Relaxed point defects in MgAlGaTe4 (I-4)

Each is one defect in a periodic cell, named by the atoms that it adds and removes. Nearby atoms may have rearranged, and its site needn't be the most stable one. Unless it was free, the lattice is the bulk crystal's, which may come from another functional.

Mg in place of one Ga atom (Al16Ga15Mg17Te64, charge -1), relaxed in r2SCAN+rVV10:
112
Lattice="0 -12.3668 -11.7655 -12.3668 0 -11.7655 12.3668 0 -11.7655" pbc="T T T"
Te -1.612 -11.038 -30.97
Al 6.178 -12.362 -29.409
Mg -3.071 -9.321 -29.412
Te -4.78 -10.84 -27.794
Te 1.399 -10.838 -27.832
Te -1.405 -7.707 -27.834
Ga 3.071 -12.356 -26.495
Te -7.712 -10.69 -25.179
Te -1.569 -10.699 -25.132
Te 4.603 -10.698 -25.13
Te -4.607 -7.851 -25.127
Te 1.567 -7.851 -25.132
Te -1.57 -4.514 -25.126
Mg -6.209 -12.363 -23.526
Mg 6.184 -12.361 -23.539
Mg -12.322 -12.344 -23.531
Al -9.265 -9.34 -23.54
Al -3.095 -9.286 -23.532
Al 3.093 -9.263 -23.533
Mg 0.005 -6.179 -23.535
Te -10.6 -10.888 -21.977
Te 7.855 -10.786 -21.968
Te -7.861 -7.758 -21.959
Te -1.669 -1.553 -21.953
Te -4.513 -10.812 -21.932
Te 1.673 -10.803 -21.946
Te -1.679 -7.744 -21.94
Te 4.507 -7.737 -21.929
Te -4.512 -4.619 -21.945
Te 1.677 -4.62 -21.934
Ga -6.195 -9.273 -20.595
Ga -0.001 -9.275 -20.594
Ga 6.193 -9.277 -20.596
Ga -0.001 -3.082 -20.595
Te -7.718 -4.776 -19.269
Te -4.651 -1.407 -19.269
Te -7.713 -10.931 -19.219
Te -1.521 -10.945 -19.233
Te 4.661 -10.95 -19.246
Te -4.662 -7.602 -19.244
Te 1.522 -7.605 -19.235
Te 7.712 -7.618 -19.223
Te -10.754 -7.507 -19.198
Te -1.529 -4.762 -19.248
Te 4.663 -4.759 -19.235
Te 1.5 -1.422 -19.215
Al -6.195 -6.18 -17.651
Mg -9.281 -3.115 -17.652
Mg -3.087 -3.069 -17.655
Al -6.171 0 -17.65
Mg -3.097 -9.269 -17.643
Mg 3.095 -9.282 -17.645
Mg -9.296 -9.227 -17.642
Al -12.297 -6.172 -17.632
Al -0.01 -6.181 -17.643
Al 6.189 -6.186 -17.645
Mg 3.084 -3.088 -17.648
Al -0.071 -0.005 -17.638
Te 4.765 -7.712 -16.054
Te -4.775 -4.63 -16.074
Te -7.593 -1.549 -16.077
Te -4.77 -10.834 -16.048
Te 1.417 -10.833 -16.043
Te -7.59 -7.702 -16.03
Te -1.419 -7.715 -16.046
Te 1.415 -4.656 -16.049
Te -10.959 -4.607 -15.991
Te 7.596 -4.65 -16.044
Te -1.411 -1.569 -16
Te 4.764 -1.53 -16.048
Ga -3.083 -12.35 -14.696
Ga -9.268 -6.161 -14.703
Ga -3.112 -6.175 -14.719
Ga 3.083 -6.197 -14.698
Ga 9.29 -6.192 -14.728
Ga -9.254 -0.006 -14.717
Ga -3.101 -0.02 -14.706
Te -4.653 -7.859 -13.414
Te -1.577 -4.504 -13.381
Te 4.615 -4.512 -13.367
Te -10.788 -1.676 -13.377
Te 1.567 -1.669 -13.362
Te 7.751 -1.672 -13.369
Te -1.575 -10.685 -13.344
Te 1.577 -7.865 -13.346
Te -7.731 -4.505 -13.333
Te -4.634 -1.678 -13.335
Al -3.098 -9.206 -11.774
Mg -6.159 -6.188 -11.759
Mg -0.046 -6.205 -11.771
Mg 6.179 -6.189 -11.77
Al -9.272 -3.077 -11.757
Al -3.093 -3.104 -11.759
Al 3.086 -3.095 -11.769
Al 9.278 -3.086 -11.768
Mg -0.009 -0.005 -11.77
Te -1.768 -7.656 -10.209
Te 1.664 -4.628 -10.192
Te -1.682 -1.56 -10.164
Te 4.507 -1.561 -10.178
Te -4.493 -4.633 -10.144
Te -7.877 -1.544 -10.139
Mg 0.002 -9.271 -8.824
Ga -6.184 -3.09 -8.842
Ga -0.001 -3.101 -8.83
Ga 6.182 -3.091 -8.82
Te -4.663 -1.423 -7.468
Te 1.529 -1.424 -7.482
Te -1.502 -4.759 -7.447
Mg -3.087 -3.094 -5.879
Al 0.012 -0.002 -5.877
Te -1.419 -1.523 -4.285

Mg in place of one Al atom (Al15Ga16Mg17Te64, charge -1), relaxed in r2SCAN+rVV10:
112
Lattice="0 -12.3668 -11.7655 -12.3668 0 -11.7655 12.3668 0 -11.7655" pbc="T T T"
Te -1.6 -10.895 -31.088
Mg -3.084 -9.298 -29.435
Mg 3.069 -9.28 -29.396
Te -4.776 -10.843 -27.81
Te -1.415 -7.724 -27.822
Te 1.462 -10.752 -27.742
Ga 3.114 -12.295 -26.496
Te -7.758 -10.69 -25.122
Te -1.603 -10.726 -25.147
Te 4.664 -10.682 -25.094
Te -4.615 -7.857 -25.128
Te 1.575 -7.847 -25.112
Te -1.572 -4.52 -25.131
Mg -6.194 -12.363 -23.523
Al -3.089 -9.292 -23.542
Al 3.107 -9.271 -23.529
Mg -0.006 -6.192 -23.539
Al -3.076 -3.091 -23.521
Al 3.096 -3.107 -23.526
Mg 0 -0.001 -23.491
Te 1.669 -10.81 -21.952
Te 1.692 -4.677 -21.968
Te -10.715 -10.772 -21.918
Te -4.511 -10.806 -21.935
Te 7.852 -10.804 -21.949
Te -7.862 -7.738 -21.936
Te -1.686 -7.748 -21.94
Te 4.499 -7.729 -21.92
Te -4.508 -4.629 -21.94
Te -1.653 -1.595 -21.916
Ga -6.188 -9.277 -20.591
Ga 0.001 -9.276 -20.602
Ga 6.185 -9.273 -20.6
Ga 12.3 -9.249 -20.581
Ga 0.067 -3.122 -20.582
Te 4.658 -10.951 -19.252
Te -10.849 -7.594 -19.252
Te -1.517 -4.775 -19.251
Te 1.598 -1.475 -19.322
Te -7.712 -10.942 -19.241
Te -1.524 -10.949 -19.245
Te -4.661 -7.603 -19.244
Te 1.521 -7.611 -19.235
Te 7.705 -7.607 -19.235
Te -7.705 -4.766 -19.244
Te 4.661 -4.761 -19.235
Te -4.654 -1.426 -19.242
Al 6.19 -12.363 -17.65
Al 6.184 -6.184 -17.654
Mg 3.083 -3.071 -17.669
Mg -3.089 -9.271 -17.649
Mg 3.098 -9.281 -17.649
Al -12.359 -6.188 -17.643
Al -6.183 -6.184 -17.641
Al -0.007 -6.179 -17.643
Mg -3.071 -3.089 -17.631
Mg 9.267 -3.088 -17.649
Mg -0.002 -0.001 -17.647
Al 6.177 -0.005 -17.649
Te -4.767 -10.833 -16.057
Te -7.6 -7.714 -16.062
Te 4.773 -7.719 -16.054
Te -4.772 -4.652 -16.058
Te 1.412 -4.643 -16.052
Te 7.59 -4.648 -16.051
Te -7.603 -1.533 -16.06
Te 1.41 -10.83 -16.048
Te -1.413 -7.722 -16.045
Te -10.957 -4.644 -16.043
Te -1.466 -1.615 -15.978
Te 4.772 -1.524 -16.047
Ga -3.091 -12.365 -14.709
Ga -9.273 -6.185 -14.711
Ga -3.095 -6.182 -14.711
Ga 3.091 -6.178 -14.725
Ga 9.276 -6.19 -14.725
Ga -3.117 -0.074 -14.729
Te -4.625 -7.859 -13.371
Te 1.574 -7.848 -13.365
Te -7.741 -4.51 -13.371
Te 4.616 -4.512 -13.362
Te 7.759 -1.678 -13.357
Te 1.602 -1.645 -13.383
Te -1.568 -10.705 -13.342
Te -1.576 -4.523 -13.345
Te -10.798 -1.663 -13.343
Te -4.667 -1.687 -13.326
Al -3.095 -9.26 -11.761
Al 3.077 -9.276 -11.754
Mg -6.184 -6.184 -11.765
Mg 0.005 -6.177 -11.773
Mg 6.183 -6.185 -11.771
Al -3.108 -3.097 -11.764
Al 3.089 -3.075 -11.776
Mg -0.001 -0.001 -11.805
Mg 6.191 -0.006 -11.76
Te -1.692 -7.692 -10.199
Te -4.503 -4.637 -10.157
Te 1.684 -4.618 -10.178
Te -7.858 -1.562 -10.178
Te -1.672 -1.557 -10.184
Te 4.509 -1.56 -10.166
Ga -6.187 -3.095 -8.834
Ga -0.002 -3.091 -8.837
Ga 6.189 -3.091 -8.827
Te -1.521 -4.757 -7.47
Te -4.658 -1.418 -7.485
Te 1.524 -1.42 -7.479
Mg 3.089 -3.098 -5.884
Al 0.001 0 -5.88
Te -1.413 -1.535 -4.286
Ga 3.091 -0.002 -2.944
